Relaxed structures: CaMgCuS3

A uniaxial stress strained CaMgCuS3 along [0001]. Positive strain is tensile. The atoms and the rest of the lattice relaxed, so that the only stress is the imposed one.

CaMgCuS3 (P-6), relaxed in PBE (VASP):
{"group": "P-6", "cell": {"a": 6.325, "c": 3.64}, "sites": [["Ca", "1f", "2/3", "1/3", 0.5], ["Cu", "1c", "1/3", "2/3", 0], ["Mg", "1b", 0, 0, 0.5], ["S", "3j", 0.3079, 0.3033, 0]]}

CaMgCuS3 (P-6), +1% uniaxial strain along [0001], relaxed in PBE (VASP):
{"group": "P-6", "cell": {"a": 6.316, "c": 3.676}, "sites": [["Ca", "1f", "2/3", "1/3", 0.5], ["Cu", "1c", "1/3", "2/3", 0], ["Mg", "1b", 0, 0, 0.5], ["S", "3j", 0.3082, 0.3028, 0]]}

CaMgCuS3 (P-6), +2% uniaxial strain along [0001], relaxed in PBE (VASP):
{"group": "P-6", "cell": {"a": 6.307, "c": 3.712}, "sites": [["Ca", "1f", "2/3", "1/3", 0.5], ["Cu", "1c", "1/3", "2/3", 0], ["Mg", "1b", 0, 0, 0.5], ["S", "3j", 0.3086, 0.3024, 0]]}

CaMgCuS3 (P-6), +3% uniaxial strain along [0001], relaxed in PBE (VASP):
{"group": "P-6", "cell": {"a": 6.298, "c": 3.749}, "sites": [["Ca", "1f", "2/3", "1/3", 0.5], ["Cu", "1c", "1/3", "2/3", 0], ["Mg", "1b", 0, 0, 0.5], ["S", "3j", 0.309, 0.302, 0]]}

CaMgCuS3 (P-6), +3% uniaxial strain along [0001], other dimensions held, relaxed in PBE (VASP):
{"group": "P-6", "cell": {"a": 6.325, "c": 3.749}, "sites": [["Ca", "1f", "2/3", "1/3", 0.5], ["Cu", "1c", "1/3", "2/3", 0], ["Mg", "1b", 0, 0, 0.5], ["S", "3j", 0.3088, 0.3026, 0]]}
